Relaxed structures: Pnnm RuSb2(010) on Fm-3m Rb2PtCl6(100)

5 cells of RuSb2(010) on 2 of Rb2PtCl6(100), with [101] along [011]; the film is strained by +4.4% and −2.8% in the plane and −1.1% along its normal. The learned potential PET-MAD placed the film on the substrate, for up to three pairs of terminations. DFT then relaxed up to 6 Å on each side of the interface, with the rest of the substrate held and the rest of the film rigid, and the same atoms of each slab alone.

The interface (48 Cl, 8 Pt, 16 Rb, 35 Ru and 70 Sb atoms), relaxed in r2SCAN+rVV10:
177
Lattice="6.9548 0 0 0 13.9097 0 0 0 57.6" pbc="T T F"
Cl 3.47 3.472 7.295
Cl 3.47 10.427 7.295
Rb 3.469 6.95 7.614
Rb 3.469 13.905 7.614
Cl 1.82 1.824 9.682
Cl 5.141 1.831 9.671
Pt 3.479 3.473 9.651
Cl 1.814 5.113 9.676
Cl 5.136 5.121 9.672
Cl 1.82 8.779 9.682
Cl 5.141 8.786 9.671
Pt 3.479 10.428 9.651
Cl 1.814 12.068 9.676
Cl 5.136 12.076 9.672
Cl 3.482 3.474 11.982
Cl 3.482 10.429 11.982
Rb 0.003 3.474 12.134
Rb 0.003 10.429 12.134
Rb 3.479 6.95 12.192
Rb 3.479 13.905 12.192
Cl 0 6.952 12.308
Cl 0 13.907 12.308
Pt 0 0 14.644
Cl 1.65 1.65 14.644
Cl 5.305 1.65 14.644
Cl 1.65 5.305 14.644
Cl 5.305 5.305 14.644
Pt 0 6.955 14.644
Cl 1.65 8.604 14.644
Cl 5.305 8.604 14.644
Cl 1.65 12.26 14.644
Cl 5.305 12.26 14.644
Cl 0 0 16.977
Cl 0 6.955 16.977
Rb 3.477 0 17.102
Rb 0 3.477 17.102
Rb 3.477 6.955 17.102
Rb 0 10.432 17.102
Cl 3.477 3.477 17.229
Cl 3.477 10.432 17.229
Cl 1.828 1.828 19.561
Cl 5.127 1.828 19.561
Pt 3.477 3.477 19.561
Cl 1.828 5.127 19.561
Cl 5.127 5.127 19.561
Cl 1.828 8.783 19.561
Cl 5.127 8.783 19.561
Pt 3.477 10.432 19.561
Cl 1.828 12.082 19.561
Cl 5.127 12.082 19.561
Cl 3.481 3.475 21.906
Rb 3.451 7.021 21.931
Cl 3.456 10.443 21.892
Rb 3.559 13.813 21.946
Rb 6.95 3.366 22.045
Rb 6.945 10.461 21.964
Cl 0.05 0.076 22.307
Cl 0.105 6.564 22.755
Cl 5.101 8.893 24.182
Cl 1.609 11.921 24.397
Cl 2.271 1.22 24.51
Cl 4.492 5.67 24.642
Cl 5.285 12.649 24.699
Pt 0.332 13.853 24.675
Cl 6.038 1.912 24.957
Pt 6.348 7.042 24.97
Cl 1.295 8.369 25.139
Cl 0.522 5.192 26.008
Rb 3.268 3.425 26.341
Rb 6.518 10.574 26.575
Cl 0.815 13.601 27.081
Cl 5.389 7.552 27.197
Sb 1.829 7.772 28.514
Sb 3.129 10.543 28.472
Sb 4.498 13.312 28.493
Sb 5.988 2.216 28.583
Sb 0.408 4.913 28.758
Ru 6.388 7.187 29.495
Ru 3.646 1.624 29.634
Ru 0.809 9.963 29.641
Ru 2.136 12.769 29.572
Ru 4.979 4.407 29.675
Sb 1.111 1.137 30.409
Sb 3.848 6.721 30.382
Sb 5.228 9.499 30.363
Sb 6.594 12.276 30.364
Sb 2.572 3.868 30.482
Sb 4.594 1.109 31.91
Sb 5.963 3.905 31.94
Sb 0.392 6.733 31.863
Sb 1.795 9.479 31.904
Sb 3.164 12.257 31.859
Ru 0.083 1.648 32.803
Ru 1.449 4.443 32.776
Ru 2.849 7.202 32.8
Ru 4.239 9.994 32.788
Ru 5.622 12.767 32.791
Sb 2.518 2.157 33.731
Sb 3.909 4.939 33.731
Sb 5.3 7.721 33.731
Sb 6.691 10.503 33.731
Sb 1.127 13.285 33.731
Sb 5.995 2.165 35.192
Sb 0.431 4.947 35.192
Sb 1.822 7.729 35.192
Sb 3.213 10.511 35.192
Sb 4.604 13.292 35.192
Ru 3.538 1.654 36.116
Ru 4.928 4.436 36.116
Ru 6.319 7.218 36.116
Ru 0.755 10 36.116
Ru 2.147 12.782 36.116
Sb 1.083 1.149 37.045
Sb 2.474 3.93 37.045
Sb 3.865 6.712 37.045
Sb 5.256 9.494 37.045
Sb 6.647 12.276 37.045
Sb 4.562 1.146 38.503
Sb 5.953 3.928 38.503
Sb 0.389 6.71 38.503
Sb 1.78 9.492 38.503
Sb 3.171 12.274 38.503
Ru 0.062 1.651 39.432
Ru 1.453 4.433 39.432
Ru 2.844 7.215 39.432
Ru 4.235 9.997 39.432
Ru 5.626 12.779 39.432
Sb 2.518 2.157 40.357
Sb 3.909 4.939 40.357
Sb 5.3 7.721 40.357
Sb 6.691 10.503 40.357
Sb 1.127 13.285 40.357
Sb 5.995 2.165 41.819
Sb 0.431 4.947 41.819
Sb 1.822 7.729 41.819
Sb 3.213 10.511 41.819
Sb 4.604 13.292 41.819
Ru 3.538 1.654 42.742
Ru 4.928 4.436 42.742
Ru 6.319 7.218 42.742
Ru 0.755 10 42.742
Ru 2.147 12.782 42.742
Sb 1.083 1.149 43.671
Sb 2.474 3.93 43.671
Sb 3.865 6.712 43.671
Sb 5.256 9.494 43.671
Sb 6.647 12.276 43.671
Sb 4.562 1.146 45.129
Sb 5.953 3.928 45.129
Sb 0.389 6.71 45.129
Sb 1.78 9.492 45.129
Sb 3.171 12.274 45.129
Ru 0.052 1.66 46.06
Ru 1.443 4.442 46.06
Ru 2.834 7.224 46.06
Ru 4.225 10.005 46.06
Ru 5.616 12.787 46.06
Sb 2.507 2.175 46.942
Sb 3.898 4.957 46.942
Sb 5.288 7.739 46.942
Sb 6.679 10.521 46.942
Sb 1.116 13.303 46.942
Sb 5.979 2.176 48.495
Sb 0.415 4.958 48.495
Sb 1.806 7.74 48.495
Sb 3.197 10.522 48.495
Sb 4.588 13.304 48.495
Ru 3.456 1.698 49.235
Ru 4.847 4.48 49.235
Ru 6.238 7.262 49.235
Ru 0.674 10.044 49.235
Ru 2.065 12.826 49.235
Sb 1.125 1.127 50.342
Sb 2.516 3.909 50.342
Sb 3.907 6.691 50.342
Sb 5.298 9.473 50.342
Sb 6.689 12.255 50.342

The strained slab of Pnnm RuSb2(010) alone (35 Ru and 70 Sb atoms), relaxed in r2SCAN+rVV10:
105
Lattice="6.9548 0 0 0 13.9097 0 0 0 35.84" pbc="T T F"
Sb 5.887 2.205 6.996
Sb 0.323 4.987 6.996
Sb 1.714 7.769 6.996
Sb 3.105 10.551 6.996
Sb 4.496 13.333 6.996
Ru 3.557 1.631 8.134
Ru 4.948 4.413 8.134
Ru 6.339 7.195 8.134
Ru 0.775 9.977 8.134
Ru 2.166 12.759 8.134
Sb 1.027 1.161 8.857
Sb 2.418 3.943 8.857
Sb 3.809 6.725 8.857
Sb 5.2 9.507 8.857
Sb 6.591 12.289 8.857
Sb 4.544 1.141 10.384
Sb 5.935 3.923 10.384
Sb 0.371 6.704 10.384
Sb 1.762 9.486 10.384
Sb 3.153 12.268 10.384
Ru 0.034 1.659 11.285
Ru 1.425 4.441 11.285
Ru 2.816 7.223 11.285
Ru 4.207 10.005 11.285
Ru 5.598 12.786 11.285
Sb 2.481 2.171 12.218
Sb 3.872 4.952 12.218
Sb 5.263 7.734 12.218
Sb 6.654 10.516 12.218
Sb 1.09 13.298 12.218
Sb 5.958 2.178 13.68
Sb 0.394 4.96 13.68
Sb 1.785 7.742 13.68
Sb 3.176 10.524 13.68
Sb 4.567 13.306 13.68
Ru 3.501 1.667 14.603
Ru 4.891 4.449 14.603
Ru 6.282 7.231 14.603
Ru 0.719 10.013 14.603
Ru 2.11 12.795 14.603
Sb 1.046 1.162 15.532
Sb 2.437 3.944 15.532
Sb 3.828 6.726 15.532
Sb 5.219 9.508 15.532
Sb 6.61 12.29 15.532
Sb 4.525 1.16 16.991
Sb 5.916 3.942 16.991
Sb 0.352 6.723 16.991
Sb 1.743 9.505 16.991
Sb 3.134 12.287 16.991
Ru 0.025 1.665 17.919
Ru 1.416 4.446 17.919
Ru 2.807 7.228 17.919
Ru 4.198 10.01 17.919
Ru 5.589 12.792 17.919
Sb 2.481 2.171 18.845
Sb 3.872 4.952 18.845
Sb 5.263 7.734 18.845
Sb 6.654 10.516 18.845
Sb 1.09 13.298 18.845
Sb 5.958 2.178 20.306
Sb 0.394 4.96 20.306
Sb 1.785 7.742 20.306
Sb 3.176 10.524 20.306
Sb 4.567 13.306 20.306
Ru 3.501 1.667 21.23
Ru 4.891 4.449 21.23
Ru 6.282 7.231 21.23
Ru 0.719 10.013 21.23
Ru 2.11 12.795 21.23
Sb 1.046 1.162 22.159
Sb 2.437 3.944 22.159
Sb 3.828 6.726 22.159
Sb 5.219 9.508 22.159
Sb 6.61 12.29 22.159
Sb 4.525 1.16 23.617
Sb 5.916 3.942 23.617
Sb 0.352 6.723 23.617
Sb 1.743 9.505 23.617
Sb 3.134 12.287 23.617
Ru 0.015 1.673 24.548
Ru 1.406 4.455 24.548
Ru 2.797 7.237 24.548
Ru 4.188 10.019 24.548
Ru 5.579 12.801 24.548
Sb 2.47 2.189 25.43
Sb 3.861 4.971 25.43
Sb 5.252 7.753 25.43
Sb 6.642 10.534 25.43
Sb 1.079 13.316 25.43
Sb 5.942 2.19 26.983
Sb 0.378 4.971 26.983
Sb 1.769 7.753 26.983
Sb 3.16 10.535 26.983
Sb 4.551 13.317 26.983
Ru 3.419 1.711 27.723
Ru 4.81 4.493 27.723
Ru 6.201 7.275 27.723
Ru 0.637 10.057 27.723
Ru 2.028 12.839 27.723
Sb 1.088 1.141 28.829
Sb 2.479 3.923 28.829
Sb 3.87 6.705 28.829
Sb 5.261 9.486 28.829
Sb 6.652 12.268 28.829
